Relaxed structures: P4/mbm V3B2(100) on P-6m2 InSe(0001)

5 cells of V3B2(100) on 6 of InSe(0001), with [012] along [11-20]; the film is strained by +2.5% and −4.0% in the plane and +0.6% along its normal. The learned potential PET-MAD placed the film on the substrate, for up to three pairs of terminations. DFT then relaxed up to 6 Å on each side of the interface, with the rest of the substrate held and the rest of the film rigid, and the same atoms of each slab alone.

The interface (40 B, 48 In, 48 Se and 60 V atoms), relaxed in r2SCAN+rVV10:
196
Lattice="-8.0519 0 0 2.013 -10.4598 0 0 0 56" pbc="T T F"
Se -6.034 -10.453 6.62
Se -2.008 -10.453 6.62
Se -4.021 -6.966 6.62
Se 0.005 -6.966 6.62
Se -6.034 -3.48 6.62
Se -2.008 -3.48 6.62
In -6.034 -8.129 7.892
In -2.008 -8.129 7.892
In -4.021 -4.643 7.892
In 0.005 -4.643 7.892
In -6.034 -1.156 7.892
In -2.008 -1.156 7.892
In -6.039 -8.135 10.681
In -2.013 -8.135 10.681
In -4.026 -4.649 10.681
In 0 -4.649 10.681
In -6.039 -1.162 10.681
In -2.013 -1.162 10.681
Se -4.026 -6.973 11.949
Se 0 -6.973 11.949
Se -6.039 -3.487 11.949
Se -2.013 -3.487 11.949
Se -4.026 0 11.949
Se 0 0 11.949
Se -4.026 -9.298 15.071
Se 0 -9.298 15.071
Se -6.039 -5.811 15.071
Se -2.013 -5.811 15.071
Se -4.026 -2.324 15.071
Se 0 -2.324 15.071
In -4.026 -6.973 16.339
In 0 -6.973 16.339
In -6.039 -3.487 16.339
In -2.013 -3.487 16.339
In -4.026 0 16.339
In 0 0 16.339
In -4.026 -6.973 19.126
In 0 -6.973 19.126
In -6.039 -3.487 19.126
In -2.013 -3.487 19.126
In -4.026 0 19.126
In 0 0 19.126
Se -4.026 -9.298 20.394
Se 0 -9.298 20.394
Se -6.039 -5.811 20.394
Se -2.013 -5.811 20.394
Se -4.026 -2.324 20.394
Se 0 -2.324 20.394
Se -4.026 -6.973 23.516
Se 0 -6.973 23.516
Se -6.039 -3.487 23.516
Se -2.013 -3.487 23.516
Se -4.026 0 23.516
Se 0 0 23.516
In -6.039 -8.135 24.784
In -2.013 -8.135 24.784
In -4.026 -4.649 24.784
In 0 -4.649 24.784
In -6.039 -1.162 24.784
In -2.013 -1.162 24.784
In -6.039 -8.135 27.572
In -2.013 -8.135 27.572
In -4.026 -4.649 27.572
In 0 -4.649 27.572
In -6.039 -1.162 27.572
In -2.013 -1.162 27.572
Se -4.026 -6.973 28.839
Se 0 -6.973 28.839
Se -6.039 -3.487 28.839
Se -2.013 -3.487 28.839
Se -4.026 0 28.839
Se 0 0 28.839
Se -4.026 -9.298 31.961
Se 0 -9.298 31.961
Se -6.039 -5.811 31.961
Se -2.013 -5.811 31.961
Se -4.026 -2.324 31.961
Se 0 -2.324 31.961
In -4.055 -6.955 33.044
In -2.003 -3.474 33.129
In -6.057 -3.42 33.238
In 1.986 -10.438 33.283
In 0.012 -7.042 33.347
In -4.043 -0.001 33.422
In -6.02 -4.971 35.575
In -3.579 -7.6 35.695
In -1.291 -3.23 35.848
In -5.575 -9.892 36.038
In 0.612 -7.56 36.178
In -4.981 -0.845 36.288
Se -1.596 -5.884 36.745
Se -3.836 -3.559 36.719
Se -1.422 -0.791 37.433
Se -7.132 -3.178 37.505
Se -2.44 -9.005 37.931
Se -4.823 -6.626 37.992
V 0.778 -9.114 38.714
V -2.977 -4.99 38.719
V -7.161 -0.972 38.674
V -0.908 -7.174 38.762
V -4.929 -2.865 38.767
B -3.574 -9.796 39.504
B -5.596 -7.727 39.528
B -3.614 -1.397 39.64
B 0.462 -5.625 39.66
B -1.599 -3.524 39.653
V -3.365 -7.487 39.883
V 0.568 -3.324 39.888
V -1.413 -1.22 39.869
V -1.339 -9.583 40.022
V -5.425 -5.327 39.963
V -5.426 -9.607 40.619
V 0.63 -7.504 40.707
V -1.386 -5.408 40.685
V -3.426 -3.32 40.714
V -5.451 -1.225 40.665
B 0.498 -9.744 41.049
B -3.548 -5.55 41.028
B -5.591 -3.439 41.035
B -7.607 -1.377 41.006
B -1.535 -7.629 41.05
V -3.103 -9.27 41.68
V -5.106 -7.172 41.678
V 0.925 -5.073 41.732
V -1.101 -2.986 41.728
V -3.097 -0.898 41.727
B 1.379 -8.824 42.336
B -2.664 -4.635 42.346
B -4.69 -2.528 42.343
B -6.7 -0.439 42.317
B -0.651 -6.721 42.353
V -0.799 -8.968 42.74
V -2.822 -6.881 42.727
V -4.835 -4.779 42.736
V -6.857 -2.684 42.732
V -0.804 -0.604 42.733
V -4.831 -8.97 43.519
V 1.204 -6.882 43.529
V -0.813 -4.787 43.537
V -2.831 -2.695 43.536
V -4.842 -0.601 43.525
B -2.661 -8.81 43.92
B -4.676 -6.72 43.918
B -6.686 -4.622 43.933
B -0.652 -2.533 43.932
B -2.664 -0.44 43.93
V 0.913 -9.274 44.569
V -1.1 -7.182 44.569
V -3.113 -5.09 44.569
V -5.126 -2.998 44.569
V -7.139 -0.906 44.569
B -3.559 -9.734 45.191
B -5.572 -7.642 45.191
B 0.467 -5.55 45.191
B -1.546 -3.458 45.191
B -3.559 -1.366 45.191
V -1.378 -9.572 45.596
V -3.391 -7.48 45.596
V -5.404 -5.388 45.596
V -7.417 -3.296 45.596
V -1.378 -1.205 45.596
V -5.424 -9.588 46.375
V 0.615 -7.496 46.375
V -1.398 -5.404 46.375
V -3.411 -3.312 46.375
V -5.424 -1.22 46.375
B 0.465 -9.737 46.836
B -1.548 -7.645 46.836
B -3.561 -5.553 46.836
B -5.574 -3.461 46.836
B -7.587 -1.369 46.836
V -3.111 -9.271 47.382
V -5.123 -7.179 47.382
V 0.915 -5.087 47.382
V -1.097 -2.995 47.382
V -3.111 -0.903 47.382
B 1.389 -8.769 48.057
B -0.624 -6.677 48.057
B -2.637 -4.585 48.057
B -4.65 -2.493 48.057
B -6.663 -0.401 48.057
V -0.785 -8.947 48.504
V -2.798 -6.855 48.504
V -4.811 -4.763 48.504
V -6.824 -2.671 48.504
V -0.785 -0.58 48.504
V -4.778 -8.876 49.18
V 1.261 -6.784 49.18
V -0.752 -4.692 49.18
V -2.765 -2.6 49.18
V -4.778 -0.508 49.18
B -2.703 -8.837 49.433
B -4.716 -6.745 49.433
B -6.729 -4.653 49.433
B -0.69 -2.561 49.433
B -2.703 -0.469 49.433

The strained slab of P4/mbm V3B2(100) alone (40 B and 60 V atoms), relaxed in r2SCAN+rVV10:
100
Lattice="-8.0519 0 0 2.013 -10.4598 0 0 0 24" pbc="T T F"
V 1.046 -9.247 6.731
V -0.967 -7.155 6.731
V -2.98 -5.063 6.731
V -4.993 -2.971 6.731
V -7.006 -0.879 6.731
B -3.567 -9.751 7.393
B -5.58 -7.659 7.393
B 0.459 -5.567 7.393
B -1.554 -3.475 7.393
B -3.567 -1.383 7.393
V -1.404 -9.587 7.701
V -3.417 -7.495 7.701
V -5.43 -5.403 7.701
V 0.609 -3.311 7.701
V -1.404 -1.219 7.701
V -5.436 -9.61 8.478
V 0.603 -7.518 8.478
V -1.41 -5.426 8.478
V -3.423 -3.334 8.478
V -5.436 -1.242 8.478
B 0.455 -9.749 8.869
B -1.558 -7.658 8.869
B -3.571 -5.566 8.869
B -5.584 -3.474 8.869
B -7.597 -1.382 8.869
V -3.1 -9.26 9.527
V -5.113 -7.168 9.527
V 0.926 -5.076 9.527
V -1.087 -2.984 9.527
V -3.1 -0.892 9.527
B 1.36 -8.819 10.166
B -0.653 -6.727 10.166
B -2.666 -4.635 10.166
B -4.679 -2.543 10.166
B -6.692 -0.451 10.166
V -0.809 -8.972 10.555
V -2.822 -6.88 10.555
V -4.835 -4.788 10.555
V -6.848 -2.696 10.555
V -0.809 -0.604 10.555
V -4.841 -8.975 11.347
V 1.198 -6.883 11.347
V -0.815 -4.791 11.347
V -2.828 -2.699 11.347
V -4.841 -0.607 11.347
B -2.665 -8.813 11.749
B -4.678 -6.721 11.749
B -6.691 -4.63 11.749
B -0.652 -2.538 11.749
B -2.665 -0.446 11.749
V 0.911 -9.278 12.392
V -1.102 -7.186 12.392
V -3.115 -5.094 12.392
V -5.128 -3.002 12.392
V -7.141 -0.91 12.392
B -3.562 -9.738 13.013
B -5.575 -7.646 13.013
B 0.464 -5.554 13.013
B -1.549 -3.462 13.013
B -3.562 -1.37 13.013
V -1.38 -9.577 13.418
V -3.393 -7.485 13.418
V -5.406 -5.393 13.418
V 0.633 -3.301 13.418
V -1.38 -1.209 13.418
V -5.426 -9.592 14.198
V 0.613 -7.5 14.198
V -1.4 -5.408 14.198
V -3.413 -3.317 14.198
V -5.426 -1.224 14.198
B 0.463 -9.741 14.658
B -1.55 -7.649 14.658
B -3.563 -5.557 14.658
B -5.576 -3.465 14.658
B -7.589 -1.373 14.658
V -3.113 -9.276 15.204
V -5.126 -7.184 15.204
V 0.913 -5.092 15.204
V -1.1 -3 15.204
V -3.113 -0.908 15.204
B 1.387 -8.774 15.879
B -0.626 -6.682 15.879
B -2.639 -4.59 15.879
B -4.652 -2.498 15.879
B -6.665 -0.406 15.879
V -0.788 -8.952 16.326
V -2.801 -6.86 16.326
V -4.814 -4.768 16.326
V -6.827 -2.676 16.326
V -0.788 -0.584 16.326
V -4.78 -8.88 17.002
V 1.259 -6.788 17.002
V -0.754 -4.697 17.002
V -2.767 -2.605 17.002
V -4.78 -0.513 17.002
B -2.706 -8.841 17.255
B -4.719 -6.749 17.255
B -6.732 -4.657 17.255
B -0.693 -2.565 17.255
B -2.706 -0.473 17.255

The interface (40 B, 48 In, 48 Se and 60 V atoms), relaxed in r2SCAN+rVV10:
196
Lattice="-8.0519 0 0 2.013 -10.4598 0 0 0 56" pbc="T T F"
Se -6.034 -10.453 6.767
Se -2.008 -10.453 6.767
Se -4.021 -6.966 6.767
Se 0.005 -6.966 6.767
Se -6.034 -3.48 6.767
Se -2.008 -3.48 6.767
In -6.034 -8.129 8.038
In -2.008 -8.129 8.038
In -4.021 -4.643 8.038
In 0.005 -4.643 8.038
In -6.034 -1.156 8.038
In -2.008 -1.156 8.038
In -6.039 -8.135 10.828
In -2.013 -8.135 10.828
In -4.026 -4.649 10.828
In 0 -4.649 10.828
In -6.039 -1.162 10.828
In -2.013 -1.162 10.828
Se -4.026 -6.973 12.096
Se 0 -6.973 12.096
Se -6.039 -3.487 12.096
Se -2.013 -3.487 12.096
Se -4.026 0 12.096
Se 0 0 12.096
Se -4.026 -9.298 15.217
Se 0 -9.298 15.217
Se -6.039 -5.811 15.217
Se -2.013 -5.811 15.217
Se -4.026 -2.324 15.217
Se 0 -2.324 15.217
In -4.026 -6.973 16.485
In 0 -6.973 16.485
In -6.039 -3.487 16.485
In -2.013 -3.487 16.485
In -4.026 0 16.485
In 0 0 16.485
In -4.026 -6.973 19.273
In 0 -6.973 19.273
In -6.039 -3.487 19.273
In -2.013 -3.487 19.273
In -4.026 0 19.273
In 0 0 19.273
Se -4.026 -9.298 20.541
Se 0 -9.298 20.541
Se -6.039 -5.811 20.541
Se -2.013 -5.811 20.541
Se -4.026 -2.324 20.541
Se 0 -2.324 20.541
Se -4.026 -6.973 23.663
Se 0 -6.973 23.663
Se -6.039 -3.487 23.663
Se -2.013 -3.487 23.663
Se -4.026 0 23.663
Se 0 0 23.663
In -6.039 -8.135 24.93
In -2.013 -8.135 24.93
In -4.026 -4.649 24.93
In 0 -4.649 24.93
In -6.039 -1.162 24.93
In -2.013 -1.162 24.93
In -6.039 -8.135 27.718
In -2.013 -8.135 27.718
In -4.026 -4.649 27.718
In 0 -4.649 27.718
In -6.039 -1.162 27.718
In -2.013 -1.162 27.718
Se -4.026 -6.973 28.986
Se 0 -6.973 28.986
Se -6.039 -3.487 28.986
Se -2.013 -3.487 28.986
Se -4.026 0 28.986
Se 0 0 28.986
Se -4.026 -9.298 32.108
Se 0 -9.298 32.108
Se -6.039 -5.811 32.108
Se -2.013 -5.811 32.108
Se -4.026 -2.324 32.108
Se 0 -2.324 32.108
In -6.013 -3.501 33.195
In -8.035 -0.059 33.291
In 0.019 -6.986 33.427
In -4.022 -6.95 33.437
In -2.009 -10.445 33.513
In -2.028 -3.511 33.532
In 1.663 -8.841 35.417
In -1.893 -7.937 35.49
In -6.299 -2.665 35.771
In -5.089 -6.415 36.238
In -2.091 -3.267 36.54
In -4.018 -0.998 36.504
Se 0.299 -4.827 36.67
Se -3.946 -9.307 37.211
Se -0.118 -9.332 37.374
Se 0.054 -1.293 37.364
Se -2.471 -6.141 37.608
Se -4.768 -3.864 37.754
V -6.318 -5.527 38.719
V -2.078 -1.17 38.738
V -0.07 -3.312 38.828
V -2.063 -9.534 38.893
V -4.141 -7.433 38.868
B -4.234 -9.633 39.243
B -4.185 -1.2 39.23
B -6.209 -7.537 39.306
B -2.131 -3.318 39.254
B -0.229 -5.423 39.359
V 0.299 -9.16 39.748
V -1.756 -7.111 39.739
V -3.742 -5.003 39.659
V -5.779 -2.915 39.703
V -7.779 -0.808 39.764
B -3.315 -8.699 40.433
B -1.277 -2.403 40.446
B -3.276 -0.33 40.45
B -5.324 -6.578 40.461
B 0.742 -4.502 40.453
V -5.517 -8.894 40.827
V 0.513 -6.814 40.831
V -1.473 -4.678 40.835
V -3.482 -2.6 40.778
V -5.503 -0.525 40.8
V -1.469 -8.887 41.628
V -3.478 -6.783 41.611
V -5.481 -4.683 41.599
V -7.498 -2.598 41.611
V -1.457 -0.514 41.624
B 0.692 -8.727 42.012
B -1.322 -6.64 42.001
B -3.335 -4.537 41.982
B -5.333 -2.447 41.981
B -7.347 -0.357 42.005
V -3.762 -9.176 42.642
V -3.759 -0.813 42.647
V -5.78 -7.082 42.656
V 0.265 -4.995 42.654
V -1.752 -2.897 42.651
B -0.185 -9.644 43.282
B -2.203 -7.548 43.278
B -4.215 -5.451 43.268
B -6.221 -3.362 43.269
B -0.182 -1.277 43.278
V -6.062 -9.477 43.663
V -0.027 -7.387 43.667
V -2.04 -5.288 43.656
V -4.049 -3.195 43.654
V -6.059 -1.108 43.658
V -2.037 -9.479 44.486
V -4.05 -7.387 44.486
V -6.063 -5.295 44.486
V -0.024 -3.204 44.486
V -2.037 -1.112 44.486
B -4.209 -9.636 44.88
B -6.223 -7.544 44.88
B -0.183 -5.452 44.88
B -2.197 -3.36 44.88
B -4.21 -1.268 44.88
V 0.265 -9.171 45.491
V -1.748 -7.079 45.491
V -3.761 -4.987 45.491
V -5.774 -2.895 45.491
V -7.787 -0.803 45.491
B -3.32 -8.716 46.154
B -5.333 -6.624 46.154
B 0.706 -4.532 46.154
B -1.307 -2.44 46.154
B -3.32 -0.348 46.154
V -5.476 -8.859 46.535
V 0.562 -6.767 46.535
V -1.451 -4.675 46.535
V -3.464 -2.583 46.535
V -5.476 -0.491 46.535
V -1.467 -8.864 47.315
V -3.48 -6.772 47.315
V -5.493 -4.68 47.315
V -7.506 -2.588 47.315
V -1.467 -0.496 47.315
B 0.741 -8.677 47.692
B -1.272 -6.585 47.692
B -3.285 -4.493 47.692
B -5.298 -2.401 47.692
B -7.311 -0.309 47.692
V -3.736 -9.181 48.479
V -5.749 -7.089 48.479
V 0.29 -4.997 48.479
V -1.723 -2.905 48.479
V -3.736 -0.813 48.479
B -0.159 -9.576 48.871
B -2.172 -7.484 48.871
B -4.185 -5.392 48.871
B -6.198 -3.3 48.871
B -0.159 -1.208 48.871
V -6.148 -9.578 49.266
V -0.109 -7.486 49.266
V -2.122 -5.394 49.266
V -4.135 -3.302 49.266
V -6.148 -1.21 49.266

The strained slab of P4/mbm V3B2(100) alone (40 B and 60 V atoms), relaxed in r2SCAN+rVV10:
100
Lattice="-8.0519 0 0 2.013 -10.4598 0 0 0 24" pbc="T T F"
V -2.083 -9.568 6.801
V -4.096 -7.476 6.801
V -6.109 -5.384 6.801
V -0.07 -3.292 6.801
V -2.083 -1.2 6.801
B -4.153 -9.581 7.181
B -6.166 -7.49 7.181
B -0.128 -5.398 7.181
B -2.14 -3.306 7.181
B -4.153 -1.214 7.181
V 0.272 -9.209 7.597
V -1.741 -7.117 7.597
V -3.754 -5.025 7.597
V -5.767 -2.933 7.597
V -7.78 -0.841 7.597
B -3.279 -8.692 8.389
B -5.292 -6.6 8.389
B 0.747 -4.508 8.389
B -1.266 -2.416 8.389
B -3.279 -0.324 8.389
V -5.504 -8.901 8.727
V 0.535 -6.809 8.727
V -1.478 -4.717 8.727
V -3.491 -2.625 8.727
V -5.504 -0.533 8.727
V -1.449 -8.885 9.535
V -3.462 -6.793 9.535
V -5.475 -4.701 9.535
V -7.488 -2.609 9.535
V -1.449 -0.517 9.535
B 0.705 -8.74 9.91
B -1.308 -6.648 9.91
B -3.321 -4.556 9.91
B -5.334 -2.464 9.91
B -7.347 -0.372 9.91
V -3.759 -9.196 10.566
V -5.772 -7.104 10.566
V 0.267 -5.012 10.566
V -1.746 -2.92 10.566
V -3.759 -0.828 10.566
B -0.178 -9.654 11.193
B -2.191 -7.562 11.193
B -4.204 -5.47 11.193
B -6.217 -3.378 11.193
B -0.178 -1.286 11.193
V -6.057 -9.49 11.577
V -0.018 -7.398 11.577
V -2.031 -5.306 11.577
V -4.044 -3.214 11.577
V -6.057 -1.122 11.577
V -2.032 -9.496 12.405
V -4.045 -7.404 12.405
V -6.058 -5.312 12.405
V -0.019 -3.22 12.405
V -2.032 -1.128 12.405
B -4.204 -9.652 12.799
B -6.217 -7.56 12.799
B -0.178 -5.468 12.799
B -2.191 -3.376 12.799
B -4.204 -1.284 12.799
V 0.27 -9.187 13.41
V -1.743 -7.095 13.41
V -3.756 -5.003 13.41
V -5.769 -2.911 13.41
V -7.782 -0.819 13.41
B -3.315 -8.732 14.073
B -5.328 -6.64 14.073
B 0.711 -4.548 14.073
B -1.302 -2.457 14.073
B -3.315 -0.365 14.073
V -5.471 -8.875 14.455
V 0.567 -6.784 14.455
V -1.446 -4.691 14.455
V -3.458 -2.6 14.455
V -5.471 -0.508 14.455
V -1.462 -8.881 15.234
V -3.474 -6.789 15.234
V -5.487 -4.697 15.234
V -7.501 -2.605 15.234
V -1.461 -0.513 15.234
B 0.746 -8.693 15.611
B -1.267 -6.601 15.611
B -3.28 -4.509 15.611
B -5.293 -2.417 15.611
B -7.306 -0.325 15.611
V -3.731 -9.197 16.398
V -5.744 -7.105 16.398
V 0.295 -5.013 16.398
V -1.718 -2.921 16.398
V -3.731 -0.829 16.398
B -0.154 -9.592 16.79
B -2.167 -7.5 16.79
B -4.18 -5.408 16.79
B -6.193 -3.316 16.79
B -0.154 -1.224 16.79
V -6.143 -9.595 17.185
V -0.104 -7.503 17.185
V -2.117 -5.411 17.185
V -4.13 -3.319 17.185
V -6.143 -1.227 17.185

The interface (40 B, 48 In, 48 Se and 60 V atoms), relaxed in r2SCAN+rVV10:
196
Lattice="-8.0519 0 0 2.013 -10.4598 0 0 0 57.6" pbc="T T F"
Se -6.034 -10.453 7.22
Se -2.008 -10.453 7.22
Se -4.021 -6.966 7.22
Se 0.005 -6.966 7.22
Se -6.034 -3.48 7.22
Se -2.008 -3.48 7.22
In -6.034 -8.129 8.491
In -2.008 -8.129 8.491
In -4.021 -4.643 8.491
In 0.005 -4.643 8.491
In -6.034 -1.156 8.491
In -2.008 -1.156 8.491
In -6.039 -8.135 11.281
In -2.013 -8.135 11.281
In -4.026 -4.649 11.281
In 0 -4.649 11.281
In -6.039 -1.162 11.281
In -2.013 -1.162 11.281
Se -4.026 -6.973 12.549
Se 0 -6.973 12.549
Se -6.039 -3.487 12.549
Se -2.013 -3.487 12.549
Se -4.026 0 12.549
Se 0 0 12.549
Se -4.026 -9.298 15.67
Se 0 -9.298 15.67
Se -6.039 -5.811 15.67
Se -2.013 -5.811 15.67
Se -4.026 -2.324 15.67
Se 0 -2.324 15.67
In -4.026 -6.973 16.938
In 0 -6.973 16.938
In -6.039 -3.487 16.938
In -2.013 -3.487 16.938
In -4.026 0 16.938
In 0 0 16.938
In -4.026 -6.973 19.726
In 0 -6.973 19.726
In -6.039 -3.487 19.726
In -2.013 -3.487 19.726
In -4.026 0 19.726
In 0 0 19.726
Se -4.026 -9.298 20.994
Se 0 -9.298 20.994
Se -6.039 -5.811 20.994
Se -2.013 -5.811 20.994
Se -4.026 -2.324 20.994
Se 0 -2.324 20.994
Se -4.026 -6.973 24.116
Se 0 -6.973 24.116
Se -6.039 -3.487 24.116
Se -2.013 -3.487 24.116
Se -4.026 0 24.116
Se 0 0 24.116
In -6.039 -8.135 25.384
In -2.013 -8.135 25.384
In -4.026 -4.649 25.384
In 0 -4.649 25.384
In -6.039 -1.162 25.384
In -2.013 -1.162 25.384
In -6.039 -8.135 28.172
In -2.013 -8.135 28.172
In -4.026 -4.649 28.172
In 0 -4.649 28.172
In -6.039 -1.162 28.172
In -2.013 -1.162 28.172
Se -4.026 -6.973 29.439
Se 0 -6.973 29.439
Se -6.039 -3.487 29.439
Se -2.013 -3.487 29.439
Se -4.026 0 29.439
Se 0 0 29.439
Se -4.026 -9.298 32.561
Se 0 -9.298 32.561
Se -6.039 -5.811 32.561
Se -2.013 -5.811 32.561
Se -4.026 -2.324 32.561
Se 0 -2.324 32.561
In 0.003 -0.03 33.726
In -4.002 -6.966 33.813
In -0.008 -6.963 33.776
In -4.045 -0.024 33.792
In -2.035 -3.443 33.853
In -6.009 -3.501 34.053
In 0.611 -6.455 36.405
In 1.847 -10.177 36.458
In -4.607 -6.992 36.52
In -1.144 -4.116 36.457
In -4.261 -0.07 36.631
In -5.867 -4.02 37.235
Se -0.236 -8.957 37.454
Se -4.259 -9.201 37.971
Se -3.056 -5.371 37.994
Se 0.133 -1.978 37.963
Se -3.862 -1.748 38.832
Se 0.002 -6.291 39.147
B -6.352 -4.518 39.81
B -0.404 -2.571 39.836
B -2.421 -0.403 39.84
B -2.353 -8.731 39.92
B -4.416 -6.662 39.928
V -0.276 -8.652 40.026
V -6.225 -2.347 40.045
V -2.264 -6.567 40.133
V -4.246 -4.401 40.068
V -0.306 -0.32 40.111
V -4.306 -8.662 40.75
V -6.259 -6.562 40.867
V -0.259 -4.463 40.886
V -2.268 -2.396 40.908
V -4.31 -0.259 40.894
B 1.578 -8.823 41.26
B -2.432 -4.628 41.309
B -6.472 -0.447 41.263
B -0.438 -6.742 41.394
B -4.45 -2.554 41.368
V 0.041 -10.429 41.915
V -5.986 -4.136 41.908
V 0.047 -2.044 41.893
V -1.965 -8.32 41.983
V -3.958 -6.215 41.959
B -3.558 -9.95 42.51
B -5.544 -7.883 42.502
B 0.502 -5.776 42.535
B -1.517 -3.687 42.543
B -3.543 -1.589 42.538
V -5.711 -10.119 42.941
V -5.712 -1.744 42.949
V 0.341 -8.038 42.953
V -1.678 -5.929 42.976
V -3.683 -3.834 42.972
V -1.7 -10.127 43.74
V -3.711 -8.039 43.734
V -5.711 -5.945 43.737
V 0.331 -3.849 43.739
V -1.693 -1.763 43.745
B 0.486 -9.968 44.144
B -5.551 -3.686 44.144
B -7.569 -1.597 44.14
B -1.521 -7.871 44.162
B -3.536 -5.777 44.159
V -3.983 -10.422 44.771
V -5.991 -8.334 44.773
V 0.055 -6.238 44.78
V -1.96 -4.143 44.783
V -3.982 -2.052 44.783
B -2.417 -8.792 45.417
B -4.43 -6.7 45.417
B -6.443 -4.608 45.417
B -0.404 -2.516 45.417
B -2.417 -0.424 45.417
V -0.243 -8.638 45.807
V -2.256 -6.546 45.807
V -4.269 -4.454 45.807
V -6.282 -2.362 45.807
V -0.243 -0.271 45.807
V -4.271 -8.638 46.609
V -6.284 -6.546 46.609
V -0.245 -4.454 46.609
V -2.258 -2.362 46.609
V -4.271 -0.27 46.609
B 1.611 -8.788 47.007
B -0.402 -6.696 47.007
B -2.415 -4.604 47.007
B -4.428 -2.512 47.007
B -6.441 -0.42 47.007
V 0.035 -10.432 47.633
V -1.978 -8.34 47.633
V -3.991 -6.248 47.633
V -6.004 -4.157 47.633
V 0.035 -2.064 47.633
B -3.514 -9.939 48.307
B -5.527 -7.847 48.307
B 0.512 -5.755 48.307
B -1.501 -3.663 48.307
B -3.514 -1.571 48.307
V -5.681 -10.085 48.681
V 0.357 -7.993 48.681
V -1.655 -5.901 48.681
V -3.668 -3.809 48.681
V -5.681 -1.717 48.681
V -1.658 -10.101 49.462
V -3.671 -8.009 49.462
V -5.684 -5.917 49.462
V 0.355 -3.825 49.462
V -1.658 -1.733 49.462
B 0.481 -9.977 49.748
B -1.532 -7.885 49.748
B -3.545 -5.793 49.748
B -5.558 -3.701 49.748
B -7.571 -1.609 49.748
V -6.153 -8.45 50.431
V -0.114 -6.358 50.431
V -2.127 -4.266 50.431
V -4.14 -2.174 50.431
V -6.153 -0.082 50.431

The strained slab of P4/mbm V3B2(100) alone (40 B and 60 V atoms), relaxed in r2SCAN+rVV10:
100
Lattice="-8.0519 0 0 2.013 -10.4598 0 0 0 24" pbc="T T F"
B -2.372 -8.768 6.694
B -4.385 -6.676 6.694
B -6.398 -4.585 6.694
B -0.359 -2.493 6.694
B -2.372 -0.401 6.694
V -0.289 -8.725 6.994
V -2.302 -6.633 6.994
V -4.315 -4.541 6.994
V -6.328 -2.449 6.994
V -0.289 -0.357 6.994
V -4.262 -8.626 7.661
V -6.275 -6.534 7.661
V -0.236 -4.442 7.661
V -2.249 -2.35 7.661
V -4.262 -0.258 7.661
B 1.615 -8.805 8.1
B -0.398 -6.713 8.1
B -2.411 -4.621 8.1
B -4.424 -2.529 8.1
B -6.437 -0.437 8.1
V 0.082 -10.393 8.774
V -1.931 -8.301 8.774
V -3.944 -6.209 8.774
V -5.957 -4.117 8.774
V 0.082 -2.025 8.774
B -3.506 -9.943 9.332
B -5.519 -7.851 9.332
B 0.52 -5.759 9.332
B -1.493 -3.667 9.332
B -3.506 -1.575 9.332
V -5.661 -10.083 9.793
V 0.378 -7.991 9.793
V -1.635 -5.899 9.793
V -3.648 -3.807 9.793
V -5.661 -1.715 9.793
V -1.658 -10.106 10.559
V -3.671 -8.014 10.559
V -5.684 -5.922 10.559
V 0.355 -3.83 10.559
V -1.658 -1.738 10.559
B 0.524 -9.936 10.979
B -1.489 -7.844 10.979
B -3.502 -5.752 10.979
B -5.515 -3.66 10.979
B -7.528 -1.568 10.979
V -3.944 -10.396 11.602
V -5.957 -8.304 11.602
V 0.082 -6.213 11.602
V -1.93 -4.12 11.602
V -3.943 -2.029 11.602
B -2.384 -8.767 12.243
B -4.397 -6.675 12.243
B -6.41 -4.583 12.243
B -0.371 -2.491 12.243
B -2.384 -0.399 12.243
V -0.21 -8.613 12.633
V -2.223 -6.521 12.633
V -4.236 -4.429 12.633
V -6.249 -2.337 12.633
V -0.21 -0.245 12.633
V -4.238 -8.613 13.435
V -6.251 -6.521 13.435
V -0.212 -4.429 13.435
V -2.225 -2.337 13.435
V -4.238 -0.245 13.435
B 1.644 -8.763 13.833
B -0.369 -6.671 13.833
B -2.382 -4.579 13.833
B -4.395 -2.487 13.833
B -6.408 -0.395 13.833
V 0.068 -10.407 14.458
V -1.945 -8.315 14.458
V -3.958 -6.223 14.458
V -5.971 -4.131 14.458
V 0.068 -2.039 14.458
B -3.481 -9.914 15.133
B -5.494 -7.822 15.133
B 0.545 -5.73 15.133
B -1.468 -3.638 15.133
B -3.481 -1.546 15.133
V -5.648 -10.06 15.507
V 0.391 -7.968 15.507
V -1.622 -5.876 15.507
V -3.635 -3.784 15.507
V -5.648 -1.692 15.507
V -1.625 -10.076 16.288
V -3.638 -7.984 16.288
V -5.651 -5.892 16.288
V 0.388 -3.8 16.288
V -1.625 -1.708 16.288
B 0.514 -9.952 16.574
B -1.499 -7.86 16.574
B -3.512 -5.768 16.574
B -5.525 -3.676 16.574
B -7.538 -1.584 16.574
V -6.12 -8.425 17.257
V -0.081 -6.333 17.257
V -2.094 -4.241 17.257
V -4.107 -2.149 17.257
V -6.12 -0.057 17.257
